Relaxed point defects in VFe3B4 (P-4m2)

Each is one defect in a periodic cell, named by the atoms that it adds and removes. Nearby atoms may have rearranged, and its site needn't be the most stable one. Unless it was free, the lattice is the bulk crystal's, which may come from another functional.

Cu in place of one V atom (B64CuFe48V15, net moment 99.8 μB), relaxed in r2SCAN:
128
Lattice="0 0 -15.3922 5.8884 5.8884 15.3922 5.8884 -5.8884 15.3922" pbc="T T T"
Fe 1.471 -1.472 -10.716
Fe 1.476 1.472 -10.717
B 1.473 0.002 -9.096
Fe 1.471 -0.002 -6.907
B 2.944 -1.472 -6.293
B 2.944 1.472 -6.293
B 2.944 -2.945 -5.294
B 0 0.001 -5.296
B 2.945 0.001 -5.294
B 2.945 2.943 -5.294
Fe 1.472 -1.471 -4.674
Fe 1.473 1.472 -4.676
Fe 2.946 -2.946 -3.111
Fe 0 0.001 -3.115
Fe 2.943 0.002 -3.111
Fe 2.943 2.943 -3.111
B 1.472 -1.469 -2.494
B 4.416 -1.476 -2.494
B 1.476 1.472 -2.504
B 4.417 1.472 -2.498
B 2.944 -1.472 -1.494
B 2.946 1.472 -1.49
V 4.409 -2.937 -0.835
V 1.479 -0.007 -0.835
V 4.419 0 -0.828
V 4.419 2.945 -0.828
Cu 5.888 -4.416 0.79
V 2.944 -1.472 0.827
V 5.888 -1.462 0.813
V 2.925 1.472 0.824
V 5.888 1.472 0.831
V 5.888 4.406 0.813
B 4.413 -2.942 1.507
B 1.476 -0.002 1.507
B 4.414 0.001 1.493
B 4.414 2.943 1.493
B 4.423 -4.416 2.51
B 4.42 -1.472 2.493
B 4.411 1.472 2.497
B 4.42 4.417 2.493
Fe 5.888 -5.887 3.113
Fe 2.945 -2.941 3.116
Fe 5.888 -2.946 3.113
Fe 2.943 -0.003 3.116
Fe 5.888 -0.007 3.108
Fe 5.888 2.952 3.108
Fe 4.417 -1.472 4.676
Fe 7.36 -1.472 4.676
Fe 4.417 1.472 4.675
Fe 7.359 1.472 4.675
Fe 4.417 4.416 4.676
B 5.888 -5.882 5.297
B 5.888 -2.951 5.297
B 2.945 0.003 5.298
B 5.888 0.003 5.293
B 2.945 2.941 5.298
B 5.888 2.942 5.293
B 4.416 -2.946 6.296
B 7.361 -2.946 6.296
B 4.416 0.003 6.296
B 7.361 0.003 6.296
B 4.416 2.941 6.296
B 7.361 2.941 6.296
Fe 5.888 -4.416 6.908
Fe 2.944 -1.472 6.908
Fe 5.888 -1.47 6.905
Fe 2.945 1.472 6.91
Fe 5.888 1.472 6.91
Fe 5.888 4.415 6.905
Fe 4.417 -2.943 8.486
Fe 7.36 -2.943 8.486
Fe 4.417 0 8.487
Fe 7.36 0 8.487
Fe 4.417 2.944 8.487
Fe 7.36 2.944 8.487
B 5.888 -4.416 9.096
B 5.888 -1.471 9.099
B 8.833 -1.472 9.099
B 5.888 1.472 9.098
B 8.833 1.472 9.099
B 5.888 4.416 9.099
B 5.888 -2.945 10.096
B 5.888 0.001 10.098
B 8.832 0.001 10.099
B 5.888 2.944 10.098
Fe 4.415 -4.416 10.716
Fe 4.417 -1.473 10.718
Fe 7.36 -1.473 10.718
Fe 4.418 1.472 10.719
Fe 7.359 1.472 10.719
Fe 4.417 4.417 10.718
Fe 5.888 -2.945 12.277
Fe 5.888 -0.001 12.279
Fe 8.834 0.002 12.282
Fe 5.888 2.946 12.279
B 7.36 -1.476 12.899
B 10.305 -1.469 12.899
B 7.36 1.472 12.894
B 10.301 1.472 12.888
B 5.888 -4.416 13.858
B 5.888 -1.472 13.898
B 8.833 -1.472 13.898
B 5.888 1.472 13.9
B 8.831 1.472 13.902
B 5.888 4.416 13.898
V 7.368 -2.937 14.557
V 7.358 0 14.564
V 10.298 -0.007 14.557
V 7.358 2.945 14.564
V 8.833 -1.472 16.219
V 8.852 1.472 16.216
B 7.364 -2.942 16.9
B 7.363 0.001 16.885
B 10.301 -0.002 16.9
B 7.363 2.943 16.885
B 7.354 -4.416 17.902
B 7.357 -1.472 17.885
B 7.366 1.472 17.889
B 7.357 4.417 17.885
Fe 8.832 -2.941 18.508
Fe 8.834 -0.003 18.508
Fe 10.301 1.472 20.068
B 8.832 0.003 20.69
B 8.832 2.941 20.69
B 10.304 0.002 21.688
Fe 8.833 -1.472 22.3
Fe 8.832 1.472 22.303
Fe 10.305 -0.002 23.878

Cu in place of one Fe atom (B64CuFe47V16, net moment 97.3 μB), relaxed in r2SCAN:
128
Lattice="0 0 -15.3922 5.8884 5.8884 15.3922 5.8884 -5.8884 15.3922" pbc="T T T"
Cu 0 0 -12.259
Fe 1.493 -1.486 -10.709
Fe 1.493 1.486 -10.709
B 0 0 -10.084
B 1.472 0 -9.112
Fe 1.473 0 -6.909
B 2.944 -1.472 -6.293
B 2.944 1.472 -6.293
B 2.944 -2.944 -5.294
B 0 0 -5.296
B 2.945 0 -5.294
B 2.944 2.944 -5.294
Fe 1.472 -1.472 -4.672
Fe 1.472 1.472 -4.672
Fe 2.944 -2.944 -3.111
Fe 0 0 -3.109
Fe 2.944 0 -3.11
Fe 2.944 2.944 -3.111
B 4.417 -4.418 -2.494
B 1.472 -1.471 -2.494
B 4.416 -1.473 -2.497
B 1.472 1.471 -2.494
B 4.416 1.473 -2.497
B 4.417 4.418 -2.494
B 2.945 -1.472 -1.492
B 2.945 1.472 -1.492
V 4.417 -2.945 -0.824
V 1.475 0 -0.821
V 4.418 0 -0.828
V 4.417 2.945 -0.824
V 5.888 -4.419 0.836
V 2.948 -1.47 0.824
V 5.888 -1.476 0.823
V 2.948 1.47 0.824
V 5.888 1.476 0.823
V 5.888 4.419 0.836
B 4.414 -2.944 1.491
B 1.486 0 1.496
B 4.42 0 1.487
B 4.414 2.944 1.491
B 1.494 -1.483 2.502
B 4.42 -1.472 2.494
B 1.494 1.483 2.502
B 4.42 1.472 2.494
Fe 2.944 -2.944 3.105
Fe 5.888 -2.938 3.104
Fe 2.968 0 3.109
Fe 5.888 0 3.107
Fe 2.944 2.944 3.105
Fe 5.888 2.938 3.104
Fe 4.417 -1.475 4.675
Fe 7.36 -1.475 4.675
Fe 4.417 1.475 4.675
Fe 7.36 1.475 4.675
B 5.888 -2.955 5.286
B 2.944 -2.944 5.292
B 2.942 0 5.284
B 5.888 0 5.289
B 2.944 2.944 5.292
B 5.888 2.955 5.286
B 4.418 -2.948 6.294
B 7.359 -2.948 6.294
B 4.417 0 6.291
B 7.359 0 6.291
B 4.418 2.948 6.294
B 7.359 2.948 6.294
Fe 5.888 -4.417 6.909
Fe 2.951 -1.471 6.909
Fe 5.888 -1.474 6.905
Fe 2.951 1.471 6.909
Fe 5.888 1.474 6.905
Fe 5.888 4.417 6.909
Fe 4.415 -2.945 8.484
Fe 7.362 -2.945 8.484
Fe 4.416 0 8.481
Fe 7.361 0 8.481
Fe 4.415 2.945 8.484
Fe 7.362 2.945 8.484
B 5.888 -4.416 9.098
B 5.888 -1.473 9.097
B 8.832 -1.472 9.099
B 5.888 1.473 9.097
B 8.832 1.472 9.099
B 5.888 4.416 9.098
B 5.888 -2.944 10.098
B 5.888 0 10.096
B 8.831 0 10.098
B 5.888 2.944 10.098
Fe 4.416 -4.416 10.72
Fe 4.417 -1.472 10.718
Fe 7.36 -1.472 10.718
Fe 4.417 1.472 10.718
Fe 7.36 1.472 10.718
Fe 4.416 4.416 10.72
Fe 5.888 -2.946 12.282
Fe 5.888 0 12.281
Fe 8.833 0 12.282
Fe 5.888 2.946 12.282
B 7.36 -1.473 12.895
B 7.36 1.473 12.895
B 5.888 -4.418 13.905
B 5.888 -1.473 13.899
B 8.832 -1.472 13.9
B 5.888 1.473 13.899
B 8.832 1.472 13.9
B 5.888 4.418 13.905
V 7.36 -2.945 14.568
V 7.359 0 14.564
V 10.302 0 14.572
V 7.36 2.945 14.568
V 8.829 -1.47 16.216
V 8.829 1.47 16.216
B 7.362 -2.944 16.883
B 7.357 0 16.879
B 10.291 0 16.888
B 7.362 2.944 16.883
B 7.357 -1.472 17.886
B 10.283 -1.483 17.894
B 7.357 1.472 17.886
B 10.283 1.483 17.894
Fe 8.809 0 18.501
Fe 10.284 -1.486 20.075
Fe 10.284 1.486 20.075
B 8.835 0 20.677
B 10.305 0 21.673
Fe 8.826 -1.471 22.302
Fe 8.826 1.471 22.302
Fe 10.304 0 23.875

Cu in place of one B atom (B63CuFe48V16, net moment 99.7 μB), relaxed in r2SCAN:
128
Lattice="0 0 -15.3922 5.8884 5.8884 15.3922 5.8884 -5.8884 15.3922" pbc="T T T"
Fe 0 0 -12.293
Fe 1.492 1.472 -10.746
B 1.47 -0.003 -9.124
Fe 1.552 -0.125 -6.949
B 2.944 -1.472 -6.267
B 2.908 1.472 -6.303
B 2.941 0.007 -5.284
B 2.941 2.937 -5.284
Fe 1.53 1.472 -4.599
Fe 2.945 -2.945 -3.094
Fe 0 0 -3.089
Fe 2.943 0.001 -3.094
Fe 2.943 2.943 -3.094
B 4.421 -4.416 -2.471
B 1.471 -1.472 -2.486
B 4.418 -1.472 -2.486
B 4.416 1.472 -2.489
B 4.418 4.416 -2.486
B 2.944 -1.472 -1.483
B 2.946 1.472 -1.48
V 4.415 -2.943 -0.816
V 1.473 -0.001 -0.816
V 4.419 0 -0.821
V 4.419 2.944 -0.821
V 5.888 -4.416 0.83
V 2.944 -1.472 0.829
V 5.888 -1.471 0.829
V 2.945 1.472 0.83
V 5.888 1.472 0.83
V 5.888 4.416 0.829
B 4.416 -2.943 1.492
B 1.473 -0.001 1.492
B 4.417 0 1.493
B 4.417 2.944 1.493
B 4.416 -4.416 2.49
B 1.471 -1.472 2.497
B 4.417 -1.472 2.497
B 1.472 1.472 2.49
B 4.417 1.472 2.497
B 4.417 4.416 2.497
Fe 2.944 -2.944 3.104
Fe 5.888 -2.944 3.099
Fe 2.944 0 3.104
Fe 5.888 0 3.107
Fe 2.944 2.944 3.104
Fe 5.888 2.944 3.107
Fe 4.414 -1.466 4.664
Fe 7.363 -1.466 4.664
Fe 4.422 1.472 4.67
Fe 7.355 1.472 4.67
Fe 4.414 4.41 4.664
Fe 7.363 4.41 4.664
B 5.888 -2.926 5.255
B 2.948 0.001 5.278
B 5.888 0.003 5.289
B 2.948 2.943 5.278
B 5.888 2.942 5.289
B 5.888 5.87 5.255
B 4.419 -2.941 6.268
B 7.358 -2.941 6.268
B 4.415 0.004 6.287
B 7.362 0.004 6.287
B 4.415 2.94 6.287
B 7.362 2.94 6.287
Fe 5.888 -4.416 6.744
Fe 2.944 -1.472 6.883
Fe 5.888 -1.469 6.899
Fe 2.929 1.472 6.9
Fe 5.888 1.472 6.907
Fe 5.888 4.414 6.899
Fe 4.337 -2.819 8.444
Fe 7.44 -2.819 8.444
Fe 4.413 0.011 8.488
Fe 7.363 0.011 8.488
Fe 4.413 2.933 8.488
Fe 7.363 2.933 8.488
Cu 5.888 -4.416 9.012
B 5.888 -1.468 9.102
B 8.833 -1.472 9.125
B 5.888 1.472 9.098
B 8.868 1.472 9.09
B 5.888 4.412 9.102
B 5.888 0.008 10.098
B 8.835 0.007 10.109
B 5.888 2.936 10.098
B 8.835 2.937 10.109
B 5.888 -2.858 10.2
B 5.888 5.802 10.2
Fe 4.411 -1.45 10.739
Fe 7.366 -1.45 10.739
Fe 4.414 1.472 10.723
Fe 7.362 1.472 10.723
Fe 4.411 4.394 10.739
Fe 7.366 4.394 10.739
Fe 5.888 -2.944 12.303
Fe 5.888 0.003 12.289
Fe 8.834 0.001 12.298
Fe 5.888 2.941 12.289
B 7.356 -4.416 12.922
B 7.359 -1.472 12.906
B 7.361 1.472 12.903
B 5.888 -4.416 13.917
B 5.888 -1.472 13.909
B 8.833 -1.472 13.909
B 5.888 1.472 13.906
B 8.83 1.472 13.912
B 5.888 4.416 13.909
V 7.362 -2.943 14.576
V 7.358 0 14.572
V 10.303 -0.001 14.576
V 7.358 2.944 14.572
V 8.833 -1.472 16.221
V 8.832 1.472 16.222
B 7.361 -2.943 16.884
B 7.36 0 16.886
B 10.304 -0.001 16.884
B 7.36 2.944 16.886
B 7.36 -1.472 17.889
B 7.36 1.472 17.889
Fe 8.833 0 18.496
Fe 10.284 1.472 20.039
B 8.829 0.001 20.671
B 8.829 2.943 20.671
B 10.307 -0.003 21.66
Fe 8.833 -1.472 22.275
Fe 8.848 1.472 22.292
Fe 10.225 -0.125 23.836
Fe 10.247 1.472 26.186
